Relaxed structures from a DFT study of C at the coincidence interface of Mo(110) with N-terminated WC-type TaN(0001)

They can include metastable forms and reference structures, such as a clean host or a free molecule. Learned potentials proposed many of the starting structures, and made any amorphous part.

A periodic cell (CMo89N56Ta42), relaxed in r2SCAN with the first 43 atoms held:
188
Lattice="0 7.7175 0 -13.6428 0 0 0.6107 1.8029 22.695" pbc="T T T"
Ta -2.503 2.002 19.205
Ta -5.38 2.527 19.199
Ta -0.578 4.255 19.222
Ta -3.467 4.739 19.202
Ta -6.343 5.292 19.223
Ta -1.54 6.986 19.209
Ta -4.421 7.488 19.194
Ta -7.311 8.058 19.226
Ta 0.396 9.234 19.241
Ta -8.296 3.112 19.259
Ta -11.268 3.704 19.316
Ta -9.288 5.874 19.284
Ta -12.262 6.477 19.276
Ta -10.272 8.638 19.3
N -6.949 1.996 20.497
N -7.91 4.771 20.52
N -5.987 6.945 20.514
N -8.869 7.511 20.513
N -9.873 2.564 20.58
N -13.005 3.226 20.629
N -2.207 3.646 20.614
N -5.044 4.138 20.58
N -0.305 5.943 20.621
N -3.147 6.373 20.606
N -12.034 8.201 20.637
N -1.248 8.647 20.626
N -4.09 9.1 20.596
N -10.993 5.407 20.696
Mo -2.553 1.939 22.058
Mo -5.4 2.187 22.071
Mo -0.736 4.326 22.074
Mo -3.5 4.634 22.053
Mo -12.505 6.724 22.143
Mo -1.613 6.983 22.061
Mo -4.436 7.294 22.051
Mo 0.211 9.377 22.099
Mo -10.798 1.793 22.237
Mo -8.129 2.03 22.219
Mo -9.119 4.539 22.16
Mo -6.352 4.677 22.176
Mo -9.86 7.12 22.222
Mo -7.203 7.239 22.205
Mo -11.783 4.179 22.285
Mo -2.369 1.416 1.623
Mo -7.853 1.501 1.617
Mo -5.088 1.497 1.6
Mo -3.265 4.023 1.601
Mo -6.005 4.074 1.595
Mo -1.449 6.517 1.635
Mo -4.18 6.625 1.591
Mo -6.914 6.65 1.617
Mo -11.49 3.941 1.741
Mo -0.547 3.919 1.669
Mo -8.779 4.044 1.65
Mo -12.408 6.48 1.728
Mo -9.675 6.594 1.73
Mo -13.314 1.327 1.752
Mo -10.584 1.409 1.756
Mo -4.197 2.786 3.844
Mo -5.106 5.365 3.839
Mo -6.02 7.944 3.841
Mo -9.646 2.724 3.927
Mo -6.927 2.78 3.863
Mo -1.478 2.755 3.899
Mo -13.303 5.296 3.934
Mo -10.557 5.291 3.941
Mo -7.828 5.333 3.88
Mo -2.377 5.334 3.861
Mo -8.735 7.887 3.911
Mo -3.286 7.917 3.857
Mo -0.563 7.877 3.914
Mo -12.394 2.719 3.958
Mo -11.475 7.858 3.96
Mo -6.012 4.063 6.045
Mo -4.182 6.666 6.027
Mo -10.564 1.444 6.144
Mo -7.827 1.469 6.113
Mo -5.104 1.494 6.064
Mo -2.357 1.486 6.073
Mo -8.729 4.026 6.128
Mo -3.278 4.077 6.07
Mo -0.564 4.054 6.144
Mo -9.649 6.594 6.134
Mo -6.93 6.623 6.075
Mo -1.465 6.635 6.121
Mo -13.301 1.471 6.16
Mo -11.479 4.021 6.154
Mo -12.392 6.601 6.16
Mo -4.104 2.781 8.203
Mo -5.065 5.469 8.166
Mo -9.66 2.659 8.341
Mo -7.883 5.271 8.335
Mo -8.757 7.825 8.334
Mo -6.022 7.934 8.314
Mo -3.268 7.998 8.311
Mo -12.356 2.713 8.405
Mo -6.921 2.751 8.36
Mo -1.464 2.844 8.388
Mo -10.554 5.236 8.367
Mo -13.276 5.331 8.413
Mo -2.365 5.446 8.354
Mo -11.452 7.827 8.39
Mo -0.543 7.947 8.405
C -5.243 3.947 9.507
Mo -10.273 1.016 10.645
Mo -13.171 1.428 10.631
Mo -2.432 1.758 10.603
Mo -11.247 3.747 10.64
Mo -0.503 4.103 10.616
Mo -3.484 4.525 10.61
Mo -12.206 6.45 10.639
Mo -1.455 6.804 10.604
Mo -4.345 7.396 10.617
Mo -5.435 2.403 10.739
Mo -8.379 3.217 10.656
Mo -6.381 5.254 10.682
Mo -9.311 5.99 10.65
Mo -7.339 8.131 10.652
N -4.097 1.355 12.047
N -2.152 3.574 12.027
N -3.118 6.303 12.011
N -6.094 6.946 12.048
N -1.158 8.554 12.047
N -7.073 2.019 12.091
N -9.967 2.62 12.078
N -12.862 3.106 12.06
N -5.121 4.15 12.131
N -8.039 4.825 12.07
N -10.924 5.367 12.07
N -0.186 5.828 12.056
N -9.005 7.584 12.079
N -11.889 8.098 12.067
Ta -2.482 1.953 13.443
Ta -3.464 4.704 13.449
Ta -1.509 6.922 13.446
Ta -4.441 7.463 13.447
Ta -13.202 1.446 13.467
Ta -5.42 2.515 13.495
Ta -8.349 3.129 13.487
Ta -11.261 3.681 13.484
Ta -0.536 4.183 13.454
Ta -6.399 5.301 13.48
Ta -9.322 5.894 13.489
Ta -12.233 6.423 13.476
Ta -7.374 8.071 13.479
Ta -10.289 8.647 13.487
N -4.105 1.419 14.894
N -7.048 2.001 14.925
N -9.967 2.574 14.939
N -12.877 3.109 14.919
N -2.158 3.631 14.889
N -5.087 4.189 14.908
N -8.02 4.768 14.931
N -10.938 5.326 14.937
N -0.208 5.854 14.906
N -3.132 6.382 14.885
N -6.064 6.953 14.907
N -8.995 7.531 14.935
N -11.907 8.078 14.929
N -1.181 8.601 14.894
Ta -2.484 1.988 16.326
Ta -5.41 2.537 16.34
Ta -0.537 4.21 16.344
Ta -3.459 4.741 16.326
Ta -6.388 5.3 16.349
Ta -1.511 6.958 16.332
Ta -4.433 7.495 16.324
Ta 0.436 1.462 16.358
Ta -8.341 3.11 16.374
Ta -11.262 3.673 16.392
Ta -9.316 5.871 16.384
Ta -12.234 6.427 16.376
Ta -7.364 8.062 16.357
Ta -10.289 8.632 16.388
N -4.1 1.431 17.751
N -7.027 1.998 17.771
N -9.964 2.57 17.829
N -12.887 3.139 17.806
N -2.163 3.653 17.762
N -5.074 4.19 17.76
N -8.006 4.763 17.792
N -10.944 5.332 17.839
N -0.219 5.885 17.787
N -3.131 6.398 17.752
N -6.046 6.949 17.759
N -8.987 7.521 17.805
N -11.917 8.098 17.819
N -1.191 8.628 17.771

A periodic cell (CMo89N56Ta42), relaxed in r2SCAN with the first 43 atoms held:
188
Lattice="0 7.7175 0 -13.6428 0 0 0.6107 1.8029 22.695" pbc="T T T"
Ta -2.503 2.002 19.205
Ta -5.38 2.527 19.199
Ta -0.578 4.255 19.222
Ta -3.467 4.739 19.202
Ta -6.343 5.292 19.223
Ta -1.54 6.986 19.209
Ta -4.421 7.488 19.194
Ta -7.311 8.058 19.226
Ta 0.396 9.234 19.241
Ta -8.296 3.112 19.259
Ta -11.268 3.704 19.316
Ta -9.288 5.874 19.284
Ta -12.262 6.477 19.276
Ta -10.272 8.638 19.3
N -6.949 1.996 20.497
N -7.91 4.771 20.52
N -5.987 6.945 20.514
N -8.869 7.511 20.513
N -9.873 2.564 20.58
N -13.005 3.226 20.629
N -2.207 3.646 20.614
N -5.044 4.138 20.58
N -0.305 5.943 20.621
N -3.147 6.373 20.606
N -12.034 8.201 20.637
N -1.248 8.647 20.626
N -4.09 9.1 20.596
N -10.993 5.407 20.696
Mo -2.553 1.939 22.058
Mo -5.4 2.187 22.071
Mo -0.736 4.326 22.074
Mo -3.5 4.634 22.053
Mo -12.505 6.724 22.143
Mo -1.613 6.983 22.061
Mo -4.436 7.294 22.051
Mo 0.211 9.377 22.099
Mo -10.798 1.793 22.237
Mo -8.129 2.03 22.219
Mo -9.119 4.539 22.16
Mo -6.352 4.677 22.176
Mo -9.86 7.12 22.222
Mo -7.203 7.239 22.205
Mo -11.783 4.179 22.285
Mo -2.363 1.393 1.618
Mo -7.843 1.479 1.621
Mo -5.08 1.477 1.606
Mo -3.262 4 1.599
Mo -6 4.056 1.601
Mo -1.442 6.495 1.627
Mo -6.908 6.63 1.621
Mo -4.175 6.603 1.595
Mo -13.303 1.3 1.749
Mo -11.477 3.919 1.739
Mo -0.542 3.896 1.67
Mo -8.768 4.022 1.651
Mo -12.395 6.457 1.719
Mo -9.663 6.571 1.731
Mo -10.57 1.383 1.752
Mo -4.194 2.739 3.841
Mo -12.368 2.67 3.939
Mo -9.627 2.678 3.93
Mo -6.91 2.733 3.869
Mo -1.465 2.709 3.885
Mo -10.536 5.246 3.939
Mo -13.284 5.255 3.921
Mo -7.812 5.284 3.892
Mo -5.096 5.314 3.851
Mo -2.37 5.288 3.861
Mo -8.717 7.837 3.922
Mo -0.55 7.84 3.898
Mo -6.004 7.891 3.86
Mo -3.28 7.869 3.851
Mo -11.456 7.815 3.957
Mo -13.274 1.406 6.147
Mo -10.545 1.382 6.147
Mo -7.804 1.394 6.121
Mo -5.099 1.418 6.068
Mo -2.357 1.434 6.066
Mo -8.716 3.956 6.13
Mo -5.999 3.984 6.082
Mo -3.269 3.993 6.059
Mo -0.513 3.965 6.08
Mo -12.363 6.541 6.149
Mo -9.632 6.528 6.138
Mo -6.892 6.54 6.104
Mo -4.181 6.573 6.055
Mo -1.443 6.58 6.085
Mo -11.457 3.964 6.155
Mo -2.209 5.236 8.168
Mo -4.161 2.766 8.275
Mo -7.833 5.166 8.325
Mo -5.048 5.303 8.328
Mo -8.737 7.73 8.335
Mo -6.037 7.807 8.35
Mo -3.265 7.953 8.26
Mo -9.629 2.583 8.354
Mo -6.916 2.623 8.354
Mo -12.329 2.654 8.405
Mo -1.425 2.743 8.354
Mo -10.514 5.163 8.381
Mo -13.243 5.278 8.4
Mo -11.431 7.769 8.398
Mo -0.523 7.886 8.387
C -3.351 6.26 9.499
Mo -10.292 1.034 10.643
Mo -13.187 1.416 10.622
Mo -2.428 1.865 10.603
Mo -5.367 2.584 10.633
Mo -8.358 3.264 10.649
Mo -11.256 3.746 10.64
Mo -0.49 4.082 10.596
Mo -6.439 5.402 10.647
Mo -9.332 6.03 10.643
Mo -12.224 6.435 10.629
Mo -1.585 6.81 10.621
Mo -3.503 4.642 10.7
Mo -4.478 7.453 10.714
Mo -7.387 8.207 10.66
N -4.151 1.437 12.037
N -2.167 3.602 12.029
N -0.228 5.844 12.033
N -1.187 8.566 12.036
N -7.09 2.09 12.075
N -9.975 2.645 12.07
N -12.877 3.112 12.056
N -5.131 4.219 12.061
N -8.055 4.859 12.077
N -10.941 5.383 12.065
N -3.173 6.381 12.136
N -6.126 7.029 12.07
N -9.016 7.62 12.074
N -11.908 8.109 12.063
Ta -2.504 1.983 13.444
Ta -0.551 4.204 13.45
Ta -13.22 1.461 13.463
Ta -5.442 2.572 13.463
Ta -8.363 3.163 13.482
Ta -11.276 3.7 13.48
Ta -3.485 4.739 13.479
Ta -6.419 5.346 13.473
Ta -9.336 5.922 13.484
Ta -12.251 6.439 13.469
Ta -1.528 6.949 13.46
Ta -4.465 7.518 13.48
Ta -7.396 8.12 13.481
Ta -10.309 8.672 13.484
N -4.123 1.459 14.897
N -7.058 2.034 14.918
N -9.98 2.594 14.936
N -12.89 3.125 14.914
N -2.168 3.653 14.894
N -5.107 4.218 14.907
N -8.033 4.797 14.927
N -10.95 5.344 14.933
N -0.221 5.871 14.905
N -3.146 6.412 14.904
N -6.084 6.983 14.915
N -9.009 7.555 14.933
N -11.92 8.093 14.925
N -1.195 8.622 14.897
Ta -2.493 2.006 16.328
Ta -5.421 2.558 16.335
Ta -0.544 4.223 16.343
Ta -3.469 4.758 16.334
Ta -6.399 5.32 16.348
Ta -1.519 6.973 16.337
Ta -4.445 7.516 16.333
Ta 0.428 1.474 16.357
Ta -8.35 3.128 16.371
Ta -11.27 3.686 16.389
Ta -9.325 5.887 16.383
Ta -12.243 6.439 16.373
Ta -7.375 8.082 16.357
Ta -10.299 8.647 16.387
N -4.105 1.444 17.752
N -7.032 2.009 17.771
N -9.969 2.578 17.828
N -12.892 3.146 17.806
N -2.167 3.661 17.763
N -5.08 4.199 17.76
N -8.011 4.772 17.792
N -10.948 5.339 17.838
N -0.222 5.892 17.787
N -3.136 6.407 17.756
N -6.052 6.959 17.761
N -8.993 7.531 17.805
N -11.922 8.104 17.818
N -1.195 8.636 17.772

A periodic cell (CMo88N56Ta42), relaxed in r2SCAN with the first 43 atoms held:
187
Lattice="0 7.7175 0 -13.6428 0 0 0.6107 1.8029 22.695" pbc="T T T"
Ta -2.503 2.002 19.205
Ta -5.38 2.527 19.199
Ta -0.578 4.255 19.222
Ta -3.467 4.739 19.202
Ta -6.343 5.292 19.223
Ta -1.54 6.986 19.209
Ta -4.421 7.488 19.194
Ta -7.311 8.058 19.226
Ta 0.396 9.234 19.241
Ta -8.296 3.112 19.259
Ta -11.268 3.704 19.316
Ta -9.288 5.874 19.284
Ta -12.262 6.477 19.276
Ta -10.272 8.638 19.3
N -6.949 1.996 20.497
N -7.91 4.771 20.52
N -5.987 6.945 20.514
N -8.869 7.511 20.513
N -9.873 2.564 20.58
N -13.005 3.226 20.629
N -2.207 3.646 20.614
N -5.044 4.138 20.58
N -0.305 5.943 20.621
N -3.147 6.373 20.606
N -12.034 8.201 20.637
N -1.248 8.647 20.626
N -4.09 9.1 20.596
N -10.993 5.407 20.696
Mo -2.553 1.939 22.058
Mo -5.4 2.187 22.071
Mo -0.736 4.326 22.074
Mo -3.5 4.634 22.053
Mo -12.505 6.724 22.143
Mo -1.613 6.983 22.061
Mo -4.436 7.294 22.051
Mo 0.211 9.377 22.099
Mo -10.798 1.793 22.237
Mo -8.129 2.03 22.219
Mo -9.119 4.539 22.16
Mo -6.352 4.677 22.176
Mo -9.86 7.12 22.222
Mo -7.203 7.239 22.205
Mo -11.783 4.179 22.285
Mo -2.376 1.397 1.633
Mo -7.853 1.48 1.629
Mo -5.095 1.477 1.614
Mo -3.278 4.007 1.611
Mo -6.009 4.055 1.612
Mo -1.46 6.501 1.641
Mo -6.918 6.631 1.63
Mo -4.187 6.606 1.605
Mo -11.492 3.924 1.748
Mo -0.558 3.903 1.68
Mo -8.781 4.023 1.659
Mo -12.415 6.464 1.732
Mo -9.675 6.575 1.742
Mo -13.318 1.309 1.756
Mo -10.586 1.389 1.764
Mo -9.647 2.687 3.941
Mo -6.929 2.734 3.881
Mo -4.212 2.739 3.867
Mo -1.493 2.721 3.906
Mo -13.314 5.266 3.936
Mo -10.567 5.261 3.947
Mo -7.831 5.29 3.904
Mo -5.116 5.321 3.877
Mo -2.401 5.298 3.89
Mo -8.735 7.847 3.942
Mo -0.581 7.848 3.925
Mo -6.022 7.893 3.875
Mo -3.298 7.873 3.873
Mo -12.405 2.69 3.964
Mo -11.48 7.826 3.973
Mo -7.823 1.39 6.15
Mo -5.114 1.404 6.088
Mo -2.384 1.439 6.1
Mo -8.76 3.95 6.123
Mo -6.025 3.975 6.091
Mo -3.293 4.002 6.104
Mo -6.919 6.554 6.143
Mo -4.222 6.583 6.111
Mo -1.481 6.583 6.126
Mo -13.315 1.435 6.165
Mo -10.58 1.407 6.157
Mo -11.494 3.991 6.159
Mo -0.581 4.014 6.151
Mo -9.639 6.536 6.169
Mo -12.402 6.565 6.17
Mo -6.904 2.659 8.326
Mo -4.192 2.692 8.299
Mo -7.844 5.155 8.317
Mo -5.054 5.218 8.328
Mo -3.255 7.932 8.3
Mo -9.653 2.629 8.381
Mo -12.365 2.695 8.409
Mo -1.468 2.806 8.397
Mo -10.559 5.2 8.395
Mo -13.28 5.305 8.42
Mo -2.373 5.38 8.37
Mo -11.481 7.805 8.398
Mo -8.828 7.818 8.415
Mo -0.552 7.924 8.407
Mo -6.077 7.698 8.534
C -7.59 6.808 9.709
Mo -13.162 1.418 10.643
Mo -2.421 1.82 10.621
Mo -5.368 2.617 10.633
Mo -8.29 3.261 10.637
Mo -0.489 4.105 10.626
Mo -3.421 4.566 10.645
Mo -6.32 5.47 10.638
Mo -9.333 6.053 10.642
Mo -1.459 6.803 10.615
Mo -4.306 7.448 10.63
Mo -10.355 1.058 10.655
Mo -11.253 3.769 10.652
Mo -12.218 6.443 10.657
N -4.113 1.416 12.002
N -2.132 3.586 12.034
N -3.101 6.339 12.034
N -1.156 8.563 12.049
N -7.054 2.148 12.061
N -9.964 2.645 12.059
N -12.864 3.107 12.074
N -5.079 4.23 12.067
N -8.033 4.85 12.081
N -10.942 5.376 12.083
N -0.19 5.829 12.061
N -6.007 6.954 12.128
N -9.093 7.593 12.124
N -11.915 8.097 12.088
Ta -7.369 8.115 13.335
Ta -2.485 1.972 13.449
Ta -5.426 2.569 13.438
Ta -4.433 7.5 13.444
Ta -13.208 1.456 13.48
Ta -8.332 3.162 13.46
Ta -11.261 3.695 13.488
Ta -0.531 4.194 13.468
Ta -3.452 4.73 13.456
Ta -6.377 5.348 13.461
Ta -9.325 5.926 13.478
Ta -12.239 6.43 13.491
Ta -1.506 6.938 13.458
Ta -10.299 8.664 13.488
N -4.107 1.448 14.887
N -7.041 2.02 14.88
N -9.964 2.592 14.94
N -12.875 3.12 14.927
N -2.154 3.645 14.895
N -5.083 4.211 14.895
N -8.016 4.793 14.922
N -10.937 5.339 14.941
N -0.209 5.864 14.917
N -3.129 6.403 14.892
N -6.06 6.985 14.889
N -8.991 7.553 14.917
N -11.909 8.088 14.938
N -1.183 8.614 14.902
Ta -2.487 2.001 16.328
Ta -5.412 2.552 16.319
Ta -3.461 4.754 16.326
Ta -6.387 5.318 16.336
Ta -1.512 6.968 16.337
Ta -4.436 7.512 16.318
Ta -7.361 8.079 16.319
Ta 0.438 1.47 16.364
Ta -8.336 3.123 16.358
Ta -11.256 3.683 16.393
Ta -0.536 4.219 16.35
Ta -9.309 5.885 16.375
Ta -12.231 6.436 16.381
Ta -10.283 8.644 16.384
N -4.102 1.44 17.75
N -7.026 2.002 17.761
N -9.96 2.576 17.829
N -12.885 3.144 17.81
N -2.164 3.658 17.764
N -5.076 4.196 17.756
N -8.004 4.769 17.789
N -10.94 5.338 17.841
N -0.218 5.89 17.791
N -3.133 6.405 17.754
N -6.049 6.959 17.753
N -8.98 7.529 17.8
N -11.914 8.103 17.822
N -1.192 8.633 17.775

A periodic cell (CMo89N56Ta42), relaxed in r2SCAN with the first 43 atoms held:
188
Lattice="0 7.7175 0 -13.6428 0 0 0.6107 1.8029 22.695" pbc="T T T"
Ta -2.503 2.002 19.205
Ta -5.38 2.527 19.199
Ta -0.578 4.255 19.222
Ta -3.467 4.739 19.202
Ta -6.343 5.292 19.223
Ta -1.54 6.986 19.209
Ta -4.421 7.488 19.194
Ta -7.311 8.058 19.226
Ta 0.396 9.234 19.241
Ta -8.296 3.112 19.259
Ta -11.268 3.704 19.316
Ta -9.288 5.874 19.284
Ta -12.262 6.477 19.276
Ta -10.272 8.638 19.3
N -6.949 1.996 20.497
N -7.91 4.771 20.52
N -5.987 6.945 20.514
N -8.869 7.511 20.513
N -9.873 2.564 20.58
N -13.005 3.226 20.629
N -2.207 3.646 20.614
N -5.044 4.138 20.58
N -0.305 5.943 20.621
N -3.147 6.373 20.606
N -12.034 8.201 20.637
N -1.248 8.647 20.626
N -4.09 9.1 20.596
N -10.993 5.407 20.696
Mo -2.553 1.939 22.058
Mo -5.4 2.187 22.071
Mo -0.736 4.326 22.074
Mo -3.5 4.634 22.053
Mo -12.505 6.724 22.143
Mo -1.613 6.983 22.061
Mo -4.436 7.294 22.051
Mo 0.211 9.377 22.099
Mo -10.798 1.793 22.237
Mo -8.129 2.03 22.219
Mo -9.119 4.539 22.16
Mo -6.352 4.677 22.176
Mo -9.86 7.12 22.222
Mo -7.203 7.239 22.205
Mo -11.783 4.179 22.285
Mo -2.392 1.419 1.625
Mo -7.867 1.493 1.623
Mo -5.11 1.497 1.607
Mo -3.293 4.027 1.605
Mo -6.024 4.071 1.604
Mo -1.478 6.524 1.632
Mo -6.933 6.644 1.625
Mo -4.203 6.626 1.597
Mo -11.507 3.94 1.741
Mo -0.572 3.924 1.672
Mo -8.794 4.037 1.656
Mo -12.428 6.482 1.73
Mo -9.69 6.589 1.735
Mo -13.336 1.33 1.751
Mo -10.599 1.407 1.758
Mo -9.671 2.718 3.929
Mo -6.961 2.772 3.877
Mo -4.24 2.778 3.852
Mo -1.53 2.759 3.891
Mo -13.348 5.298 3.922
Mo -10.586 5.288 3.942
Mo -7.859 5.321 3.897
Mo -2.428 5.333 3.874
Mo -5.144 5.354 3.862
Mo -8.764 7.877 3.922
Mo -6.05 7.927 3.864
Mo -3.333 7.913 3.864
Mo -0.615 7.883 3.915
Mo -12.432 2.721 3.951
Mo -11.511 7.86 3.957
Mo -7.867 1.435 6.126
Mo -13.385 1.499 6.116
Mo -10.602 1.45 6.14
Mo -5.155 1.47 6.076
Mo -2.437 1.498 6.095
Mo -11.535 4.022 6.135
Mo -6.061 4.024 6.074
Mo -3.329 4.065 6.086
Mo -0.632 4.067 6.136
Mo -12.451 6.606 6.133
Mo -9.696 6.579 6.137
Mo -6.972 6.595 6.107
Mo -4.24 6.625 6.081
Mo -1.535 6.647 6.118
Mo -8.788 4.012 6.152
Mo -4.225 2.84 8.289
Mo -5.127 5.34 8.286
Mo -6.058 7.841 8.332
Mo -11.668 7.982 8.297
Mo -3.338 8.029 8.335
Mo -6.978 2.635 8.368
Mo -9.705 2.662 8.351
Mo -12.424 2.798 8.393
Mo -1.512 2.876 8.388
Mo -7.851 5.173 8.357
Mo -10.63 5.291 8.399
Mo -13.354 5.379 8.384
Mo -2.428 5.463 8.372
Mo -8.821 7.737 8.414
Mo -0.64 7.999 8.391
C -10.434 7 9.601
Mo -10.259 1.113 10.618
Mo -13.179 1.471 10.627
Mo -2.422 1.801 10.608
Mo -5.31 2.47 10.641
Mo -11.205 3.741 10.647
Mo -0.485 4.139 10.628
Mo -3.384 4.539 10.623
Mo -12.261 6.448 10.616
Mo -1.456 6.813 10.613
Mo -4.363 7.334 10.639
Mo -8.27 3.163 10.669
Mo -6.265 5.31 10.654
Mo -9.109 5.837 10.656
Mo -7.287 8.127 10.657
N -4.076 1.363 12.02
N -2.109 3.573 12.039
N -5.059 4.153 12.039
N -3.087 6.314 12.028
N -1.143 8.562 12.047
N -7.026 2.019 12.077
N -9.927 2.626 12.087
N -12.838 3.113 12.06
N -7.957 4.764 12.121
N -10.901 5.34 12.083
N -0.169 5.831 12.057
N -6.052 6.956 12.057
N -8.941 7.559 12.078
N -11.888 8.116 12.063
Ta -2.462 1.954 13.447
Ta -13.182 1.448 13.466
Ta -5.387 2.522 13.459
Ta -8.311 3.118 13.495
Ta -11.234 3.679 13.487
Ta -0.51 4.186 13.462
Ta -3.433 4.707 13.45
Ta -6.357 5.295 13.476
Ta -9.287 5.881 13.481
Ta -12.205 6.424 13.466
Ta -1.484 6.928 13.454
Ta -4.411 7.471 13.452
Ta -7.343 8.068 13.475
Ta -10.261 8.637 13.468
N -4.088 1.424 14.888
N -7.017 1.998 14.917
N -9.946 2.567 14.936
N -12.857 3.109 14.921
N -2.137 3.633 14.891
N -5.063 4.184 14.897
N -7.993 4.764 14.93
N -10.916 5.326 14.932
N -0.186 5.857 14.907
N -3.112 6.385 14.887
N -6.041 6.951 14.905
N -8.973 7.526 14.926
N -11.885 8.076 14.921
N -1.162 8.602 14.898
Ta -2.471 1.99 16.327
Ta -5.395 2.537 16.332
Ta -0.522 4.211 16.346
Ta -3.445 4.741 16.326
Ta -6.372 5.298 16.347
Ta -1.496 6.959 16.334
Ta -4.419 7.496 16.325
Ta -13.192 1.461 16.358
Ta -8.324 3.106 16.373
Ta -11.246 3.671 16.391
Ta -9.3 5.869 16.38
Ta -12.219 6.427 16.372
Ta -7.348 8.061 16.353
Ta -10.274 8.63 16.382
N -4.093 1.433 17.75
N -7.017 1.997 17.769
N -9.955 2.567 17.827
N -12.879 3.139 17.807
N -2.156 3.653 17.762
N -5.066 4.189 17.758
N -7.998 4.762 17.79
N -10.935 5.332 17.837
N -0.21 5.886 17.787
N -3.124 6.398 17.752
N -6.038 6.948 17.759
N -8.979 7.52 17.802
N -11.908 8.097 17.817
N -1.183 8.628 17.772
